Relaxed structures from a DFT study of the asymmetric 70° grain boundary (1 -1 0)/(5 -1 -12) in C11b WSi2

They can include metastable forms and reference structures, such as a clean host or a free molecule. Learned potentials proposed many of the starting structures, and made any amorphous part.

A form of the boundary (140 Si and 70 W atoms), relaxed in r2SCAN:
210
Lattice="7.8274 0 -0.0061 3.8901 11.3424 -0.0099 0.1271 -0.745 32.5442" pbc="T T T"
Si 3.213 5.654 -0.002
W 5.859 5.671 0
Si 8.48 5.669 0.002
Si 4.561 7.942 0.025
Si 7.15 7.942 0.023
W 9.77 7.947 0.018
W 5.849 10.203 0.021
Si 8.472 10.213 0.015
Si 11.056 10.212 0.016
W 5.86 3.395 2.242
W 9.775 5.676 2.248
W 1.951 1.126 2.252
Si 4.563 1.135 2.253
Si 7.161 1.137 2.255
Si 3.245 3.395 2.263
Si 8.478 3.395 2.271
Si 4.564 5.667 2.252
Si 7.156 5.668 2.251
Si 3.229 7.948 2.301
W 5.859 7.925 2.301
Si 8.482 7.948 2.293
Si 4.556 10.208 2.296
Si 7.142 10.206 2.3
W 9.761 10.232 2.292
W 5.847 1.128 4.549
Si 0.635 1.15 4.511
Si 3.245 1.154 4.529
W 1.933 3.423 4.471
Si 4.583 3.392 4.512
Si 7.137 3.392 4.51
Si 3.25 5.64 4.503
W 5.865 5.666 4.529
Si 8.499 5.656 4.492
W 9.782 7.964 4.548
Si 4.56 7.969 4.577
Si 7.18 7.97 4.604
W 5.849 10.185 4.556
Si 8.462 10.196 4.614
Si 11.055 10.193 4.592
W 1.92 0.999 6.642
Si 4.5 5.852 6.641
Si 7.279 5.859 6.59
Si 7.144 1.091 6.695
W 9.816 5.791 6.677
Si 4.464 1.128 6.791
W 5.878 7.922 6.877
Si 3.259 7.958 6.9
Si 4.56 10.21 6.889
Si 7.133 10.197 6.941
Si 1.781 3.328 7.01
W 9.759 10.155 6.972
Si 8.503 7.894 7.051
W 5.925 4.809 8.327
Si 3.39 4.601 8.357
Si 8.37 4.771 8.411
Si 5.347 2.404 8.609
W 7.889 2.345 8.685
Si 4.569 -0.107 9.032
Si 7.202 -0.108 8.98
W 1.97 -0.166 9.11
Si 10.404 8.646 9.351
Si 5.295 8.72 9.361
W 7.853 8.775 9.361
Si 4.598 6.204 9.935
W 9.824 6.201 9.928
Si 7.189 6.318 9.906
Si 1.453 3.657 10.422
W 4.016 3.703 10.503
Si 6.595 3.711 10.491
Si 0.727 1.229 10.825
W 5.93 1.214 10.835
Si 3.291 1.28 10.761
W 3.939 10.023 11.22
Si 9.18 10.07 11.232
Si 6.564 10.068 11.256
Si 3.288 7.576 11.718
W 5.895 7.592 11.714
Si 8.514 7.597 11.684
Si 2.658 5.088 12.19
Si 5.274 5.093 12.214
W 7.897 5.095 12.217
Si 4.619 2.544 12.68
W 2.005 2.565 12.698
Si 7.248 2.576 12.683
Si 1.374 0.082 13.093
W 3.983 0.071 13.097
Si 6.581 0.064 13.083
Si 4.593 8.926 13.524
Si 7.218 8.934 13.542
W 9.822 8.941 13.537
W 3.957 6.442 14.011
Si 6.563 6.431 13.993
Si 9.18 6.445 14.008
Si 3.317 3.94 14.476
W 5.925 3.932 14.478
Si 8.526 3.938 14.461
Si 2.663 1.425 14.912
Si 5.279 1.433 14.928
W 7.881 1.427 14.922
Si 8.505 10.282 15.35
W 5.902 10.283 15.357
Si 11.122 10.29 15.367
Si 5.255 7.796 15.817
W 7.86 7.795 15.807
Si 10.462 7.786 15.802
Si 4.601 5.284 16.263
Si 7.219 5.294 16.281
W 9.823 5.289 16.266
Si 1.357 2.791 16.742
W 3.96 2.782 16.736
Si 6.564 2.782 16.727
Si 0.698 0.288 17.176
Si 3.314 0.295 17.194
W 5.918 0.295 17.187
Si 6.54 9.145 17.615
W 3.938 9.15 17.622
Si 9.156 9.153 17.632
Si 3.294 6.64 18.082
W 5.894 6.646 18.066
Si 8.502 6.638 18.068
Si 2.639 4.133 18.536
W 7.862 4.135 18.533
Si 5.256 4.147 18.551
W 1.998 1.636 19.007
Si 4.601 1.644 19.002
Si 7.227 1.652 19.019
W 7.837 10.507 19.447
Si 5.238 10.514 19.461
Si 10.445 10.496 19.451
W 9.815 8.013 19.846
Si 4.571 8.001 19.861
Si 7.2 8.034 19.864
W 3.922 5.482 20.327
Si 6.546 5.485 20.33
Si 9.162 5.49 20.354
W 5.924 2.985 20.829
Si 8.531 3.002 20.826
Si 3.305 2.98 20.859
Si 2.639 0.507 21.312
Si 5.256 0.509 21.287
W 7.88 0.555 21.324
Si 11.093 9.348 21.719
W 5.889 9.363 21.709
Si 8.529 9.298 21.783
W 7.804 6.875 22.041
Si 5.224 6.867 22.053
Si 10.367 6.921 22.122
Si 4.631 4.26 22.638
W 1.995 4.376 22.616
Si 7.221 4.374 22.609
W 3.966 1.802 23.182
Si 1.416 1.932 23.192
Si 6.524 1.858 23.183
W 9.849 10.744 23.434
Si 7.25 10.685 23.511
Si 4.618 10.685 23.564
W 3.93 8.233 23.858
Si 6.473 8.173 23.935
Si 3.449 5.807 24.133
W 5.894 5.768 24.216
Si 8.429 5.977 24.187
Si 3.316 2.684 25.492
Si 10.038 7.25 25.534
W 2.06 0.422 25.572
Si 4.686 0.38 25.603
Si 8.56 2.619 25.644
Si 7.259 0.368 25.655
W 5.942 2.656 25.666
Si 7.356 9.45 25.753
Si 4.675 9.487 25.849
Si 7.32 4.726 25.903
W 2.004 4.787 25.867
W 9.9 9.579 25.902
Si 4.541 4.718 25.954
Si 3.357 0.381 27.93
Si 4.639 2.607 27.94
Si 0.765 0.385 27.952
W 5.971 0.393 27.988
W 2.037 2.614 27.996
Si 7.26 2.608 27.967
W 5.954 4.912 28.015
Si 8.57 4.938 28.04
Si 4.683 7.185 28.034
Si 7.236 7.186 28.032
W 5.972 9.45 27.995
Si 8.574 9.423 28.015
Si 11.185 9.427 28.033
Si 3.32 4.922 28.052
W 9.886 7.154 28.073
Si 4.677 0.371 30.244
Si 7.263 0.37 30.248
Si 8.59 2.63 30.242
W 5.961 2.652 30.243
W 2.058 0.346 30.252
Si 3.338 2.629 30.251
W 2.045 4.901 30.296
Si 4.663 4.91 30.293
Si 7.255 4.911 30.292
Si 3.341 7.182 30.273
W 5.96 7.182 30.302
Si 8.574 7.183 30.281
Si 4.659 9.44 30.288
Si 7.256 9.443 30.291
W 9.868 9.452 30.292
Si 0.764 0.366 32.528
Si 3.348 0.364 32.529
W 5.97 0.375 32.522
W 2.05 2.631 32.526
Si 4.67 2.636 32.521
Si 7.259 2.636 32.519

A form of the boundary (134 Si and 67 W atoms), relaxed in r2SCAN:
201
Lattice="7.8274 0 -0.0038 3.8901 11.3424 0.0107 -0.132 3.3022 31.2135" pbc="T T T"
W 1.95 4.53 1.127
Si 4.566 4.533 1.128
Si 7.154 4.535 1.13
Si 3.233 6.807 1.127
W 5.855 6.808 1.124
Si 8.477 6.806 1.119
Si 4.559 9.075 1.117
Si 7.143 9.077 1.117
W 9.764 9.089 1.127
W 5.847 11.342 1.148
Si 8.469 11.346 1.146
Si 11.051 11.347 1.141
Si 3.244 2.264 1.163
W 5.865 2.258 1.154
Si 8.492 2.266 1.16
W 1.955 2.283 3.433
Si 7.164 2.274 3.435
Si 3.247 4.539 3.407
W 5.861 4.528 3.378
Si 8.487 4.533 3.388
Si 4.557 6.792 3.401
Si 7.168 6.796 3.389
W 9.768 6.8 3.367
Si 3.227 9.075 3.375
W 5.85 9.062 3.385
Si 8.471 9.07 3.378
Si 7.131 11.348 3.439
Si 4.562 11.351 3.429
Si 4.572 2.275 3.455
W 9.761 11.354 3.46
Si 7.172 4.526 5.525
W 1.959 4.515 5.642
Si 3.21 6.781 5.626
W 5.851 6.793 5.615
Si 7.138 9.049 5.626
Si 4.558 9.067 5.612
W 9.758 9.058 5.634
Si 4.565 4.548 5.659
Si 8.502 6.783 5.699
W 5.851 11.364 5.673
Si 8.461 11.381 5.731
Si 0.666 2.253 5.79
Si 3.245 2.28 5.807
W 5.864 2.324 5.77
Si 11.073 11.379 5.763
Si 3.292 9.214 7.71
Si 8.363 9.227 7.736
W 5.836 9.161 7.784
W 7.7 4.631 7.957
Si 2.472 4.727 8.021
Si 5.362 6.485 7.973
Si 7.124 11.343 8.016
W 9.745 11.277 7.998
W 1.919 2.187 8.11
Si 4.599 2.268 8.092
Si 7.09 2.238 8.195
Si 4.543 11.267 8.196
Si 7.208 8.096 9.467
Si 4.378 8.169 9.512
W 9.726 8.234 9.48
Si 9.027 5.859 9.716
Si 6.444 5.649 9.871
W 3.828 5.799 9.864
Si 3.245 3.322 10.036
Si 8.423 3.327 10.117
W 5.817 3.283 10.215
Si 6.396 12.067 10.483
Si 9.11 12.083 10.492
W 3.845 12.186 10.489
Si 3.165 9.732 11.027
W 5.794 9.606 11.073
Si 8.39 9.6 11.094
Si 2.527 7.106 11.63
Si 5.139 7.111 11.63
W 7.72 7.09 11.626
W 1.888 4.618 11.996
Si 4.485 4.611 12.001
Si 7.117 4.597 12.035
W 3.846 2.093 12.332
Si 1.265 2.132 12.362
Si 6.461 2.125 12.358
Si 4.476 11.008 12.821
Si 7.075 10.992 12.859
W 9.679 11.001 12.855
Si 6.431 8.501 13.341
W 3.831 8.51 13.366
Si 9.048 8.505 13.356
Si 3.196 5.977 13.829
W 5.794 5.964 13.842
Si 8.411 5.95 13.824
Si 2.538 3.467 14.222
Si 5.158 3.473 14.249
W 7.765 3.461 14.253
W 5.777 12.35 14.69
Si 8.376 12.335 14.668
Si 11 12.343 14.684
Si 5.122 9.867 15.148
W 7.731 9.858 15.149
Si 10.329 9.854 15.136
Si 4.477 7.343 15.595
Si 7.093 7.337 15.615
W 9.699 7.34 15.601
Si 1.241 4.825 16.074
W 3.839 4.822 16.061
Si 6.449 4.812 16.062
Si 0.571 2.336 16.525
Si 3.194 2.344 16.541
W 5.793 2.33 16.52
W 3.805 11.218 16.957
Si 6.412 11.206 16.961
Si 9.033 11.213 16.988
Si 3.159 8.729 17.385
W 5.776 8.715 17.368
Si 8.375 8.703 17.381
W 7.74 6.169 17.844
Si 2.522 6.174 17.853
Si 5.14 6.178 17.869
W 1.891 3.678 18.355
Si 4.496 3.688 18.351
Si 7.094 3.671 18.389
Si 10.306 12.547 18.847
Si 5.109 12.554 18.852
W 7.724 12.587 18.878
Si 4.454 10.082 19.174
Si 7.085 10.068 19.209
W 9.682 10.061 19.214
W 3.85 7.589 19.584
Si 6.431 7.568 19.579
Si 9.043 7.573 19.58
Si 3.181 5.079 20.116
W 5.776 5.074 20.136
Si 8.405 4.947 20.182
W 7.725 2.493 20.721
Si 2.461 2.596 20.718
Si 5.174 2.612 20.727
W 5.754 11.396 20.994
Si 3.147 11.352 21.093
Si 8.325 11.357 21.174
W 7.742 8.88 21.346
Si 5.126 9.03 21.339
Si 2.544 8.82 21.494
W 1.844 6.445 21.73
Si 7.192 6.51 21.698
Si 4.362 6.583 21.743
Si 7.027 3.412 23.014
Si 4.48 12.442 23.015
Si 6.971 12.411 23.118
W 9.652 12.492 23.1
Si 4.447 3.336 23.194
W 1.825 3.402 23.211
Si 6.209 8.194 23.237
Si 9.098 9.952 23.189
W 3.87 10.048 23.253
W 5.734 5.518 23.426
Si 3.207 5.453 23.474
Si 8.278 5.465 23.5
Si 0.497 3.3 25.447
W 5.706 12.355 25.44
Si 8.325 12.4 25.403
Si 10.905 12.426 25.42
Si 3.109 3.299 25.479
W 5.72 3.315 25.537
Si 3.069 7.896 25.511
W 1.812 5.621 25.576
Si 4.433 5.63 25.584
Si 7.012 5.612 25.598
W 5.719 7.886 25.595
Si 8.36 7.898 25.584
Si 7.005 10.131 25.551
W 9.611 10.164 25.567
Si 4.398 10.153 25.685
W 1.809 3.325 27.75
Si 4.44 3.331 27.771
Si 7.009 3.329 27.781
Si 3.1 5.609 27.832
W 5.72 5.617 27.825
Si 8.343 5.604 27.835
W 1.802 7.879 27.843
Si 4.402 7.884 27.82
Si 7.014 7.887 27.809
Si 3.083 10.146 27.822
Si 8.323 10.14 27.803
W 5.709 10.151 27.832
Si 4.406 12.406 27.775
Si 6.998 12.404 27.755
W 9.615 12.396 27.777
Si 3.079 12.413 30.05
Si 8.326 12.415 30.047
Si 0.519 3.332 30.068
Si 3.101 3.333 30.064
W 5.723 3.338 30.062
W 1.807 5.59 30.083
Si 4.427 5.602 30.092
Si 7.011 5.604 30.092
Si 3.093 7.873 30.09
W 5.715 7.871 30.086
Si 8.337 7.873 30.083
Si 4.417 10.145 30.08
Si 7.005 10.147 30.082
W 9.62 10.149 30.082
W 5.705 12.422 30.056

A form of the boundary (132 Si and 66 W atoms), relaxed in r2SCAN:
198
Lattice="7.8274 0 0.0031 3.8901 11.3424 -0.0071 -1.9618 -3.6538 30.6803" pbc="T T T"
Si 0.661 0.008 1.146
Si 3.26 0.005 1.125
W 5.865 0.002 1.135
Si 4.562 6.804 1.091
Si 7.147 6.809 1.102
W 9.77 6.802 1.102
Si 3.231 9.083 1.086
W 5.851 9.063 1.094
Si 8.461 9.078 1.092
W 1.953 2.277 1.163
Si 4.571 2.266 1.198
Si 7.156 2.259 1.186
Si 3.246 4.526 1.167
W 5.859 4.543 1.161
Si 8.479 4.531 1.164
W 1.947 0.018 3.335
Si 3.247 6.801 3.32
Si 8.455 6.818 3.331
Si 4.567 9.086 3.336
W 9.754 9.078 3.34
Si 7.179 0.007 3.432
W 1.95 4.517 3.421
Si 7.15 4.507 3.444
W 5.85 6.785 3.382
Si 7.16 9.109 3.396
Si 4.556 0.009 3.454
Si 3.264 2.248 3.542
W 5.868 2.281 3.466
Si 8.495 2.277 3.467
Si 4.563 4.503 3.453
Si 7.162 6.671 5.524
W 9.764 6.8 5.461
Si 3.225 9.006 5.46
W 5.858 9.105 5.531
W 5.952 -0.016 5.633
Si 0.84 0.116 5.588
Si 4.518 6.761 5.618
Si 3.23 4.58 5.747
Si 8.481 4.557 5.716
Si 8.426 9.239 5.657
Si 7.211 2.231 5.837
W 1.98 2.355 5.809
W 5.844 4.447 5.791
Si 4.567 2.094 5.872
Si 3.3 -0.038 6.336
Si 3.673 10.378 7.328
W 7.806 7.777 7.593
Si 5.257 7.972 7.638
Si 2.488 7.726 7.671
Si 7.161 5.368 7.833
W 1.914 5.231 7.939
Si 4.575 5.407 7.875
Si 6.457 2.786 8.182
W 3.95 2.958 8.227
Si 1.334 2.602 8.299
Si 3.254 0.413 8.74
W 5.787 0.351 8.727
Si 9.075 9.229 9.207
W 3.847 9.054 9.346
Si 6.492 9.26 9.254
Si 3.242 6.62 9.747
W 5.845 6.673 9.737
Si 8.461 6.659 9.746
Si 2.615 4.146 10.115
W 7.833 4.136 10.058
Si 5.247 4.182 10.082
Si 7.272 1.596 10.411
Si 4.596 1.725 10.52
W 2.007 1.708 10.58
W 3.909 -0.777 11.045
Si 6.514 -0.765 10.973
Si 1.285 -0.736 10.974
W 9.76 8.028 11.53
Si 7.16 8.069 11.5
Si 4.557 8.02 11.551
Si 6.521 5.521 11.938
W 3.916 5.523 11.967
Si 9.135 5.52 11.957
Si 3.268 3.036 12.388
Si 8.464 3.024 12.353
W 5.882 3.053 12.38
Si 2.603 0.547 12.833
Si 5.232 0.567 12.831
W -0.006 0.559 12.85
Si 3.245 9.417 13.299
W 5.857 9.402 13.31
Si 8.46 9.397 13.296
Si 2.599 6.893 13.758
Si 5.219 6.895 13.775
W 7.824 6.893 13.763
W 1.954 4.399 14.206
Si 4.567 4.386 14.197
Si 7.179 4.4 14.209
Si 6.513 1.905 14.641
Si 1.303 1.915 14.655
W 3.909 1.91 14.656
Si 0.644 -0.59 15.102
Si 3.265 -0.585 15.119
W 5.867 -0.587 15.112
W 3.901 8.253 15.567
Si 6.503 8.25 15.56
Si 9.124 8.256 15.576
Si 8.465 5.75 16.023
Si 3.255 5.76 16.037
W 5.859 5.755 16.022
Si 2.589 3.265 16.47
Si 5.2 3.28 16.481
W 7.813 3.266 16.472
W 1.944 0.772 16.915
Si 4.549 0.77 16.903
Si 7.169 0.772 16.92
Si 6.523 -1.752 17.379
Si 1.308 -1.732 17.383
W 3.911 -1.737 17.368
Si 4.536 7.099 17.847
Si 7.165 7.118 17.845
W 9.774 7.106 17.828
Si 1.304 4.641 18.325
W 3.886 4.612 18.299
Si 6.5 4.629 18.29
Si 0.633 2.145 18.722
Si 3.247 2.144 18.74
W 5.852 2.143 18.711
W 0.007 -0.362 19.148
Si 5.211 -0.355 19.127
Si 2.608 -0.404 19.179
W 5.859 8.442 19.633
Si 3.253 8.43 19.705
Si 8.483 8.401 19.704
W 7.761 5.957 20.098
Si 5.172 5.94 20.158
Si 2.496 6.069 20.267
W 1.934 3.529 20.62
Si 4.521 3.483 20.596
Si 7.153 3.519 20.563
Si 1.307 1.006 20.932
W 3.923 0.992 20.942
Si 6.526 1.045 20.931
W 5.921 -1.389 21.333
Si 3.276 -1.594 21.425
Si 0.693 -1.564 21.471
Si 6.514 7.252 21.938
W 3.981 7.315 21.951
Si 8.434 5.063 22.379
W 5.818 4.707 22.452
Si 3.31 4.879 22.496
W 7.854 2.435 22.739
Si 2.607 2.297 22.845
Si 5.193 2.258 22.803
Si 4.511 -0.307 23.04
Si -0.548 -0.061 23.004
W 1.962 -0.112 23.086
Si 6.095 -2.713 23.35
Si 6.468 7.704 24.343
Si 2.557 5.434 24.841
Si 5.201 5.571 24.806
Si 6.538 3.085 24.931
W 3.924 3.218 24.888
W 7.788 5.31 24.869
Si 1.342 -1.574 25.022
Si 1.287 3.108 24.963
W 3.816 7.681 25.045
W 3.91 -1.44 25.147
Si 5.25 0.904 25.06
Si 8.927 7.549 25.09
Si 6.542 -1.341 25.218
W 0.004 0.865 25.217
Si 2.605 0.994 25.154
Si 6.503 5.417 27.137
Si 2.618 3.159 27.235
Si 5.205 3.163 27.226
Si 1.273 5.388 27.211
W 3.899 5.384 27.213
Si 2.589 7.659 27.247
Si 5.211 7.656 27.225
W 0.014 -1.413 27.339
Si 2.608 -1.444 27.282
Si 5.201 -1.421 27.342
Si 1.313 0.847 27.347
W 3.918 0.88 27.297
W 7.818 3.148 27.257
W 7.821 7.647 27.344
Si 6.521 0.864 27.358
Si 1.289 3.134 29.514
W 3.909 3.122 29.518
Si 6.522 3.139 29.511
Si 2.612 5.406 29.492
Si 5.197 5.4 29.48
W 7.815 5.389 29.516
W 3.903 7.663 29.543
Si 9.106 7.658 29.532
Si 1.307 -1.413 29.587
W 3.917 -1.398 29.584
Si 6.537 -1.418 29.592
W -0.002 0.863 29.576
Si 2.621 0.856 29.576
Si 5.206 0.861 29.587
Si 6.508 7.66 29.553
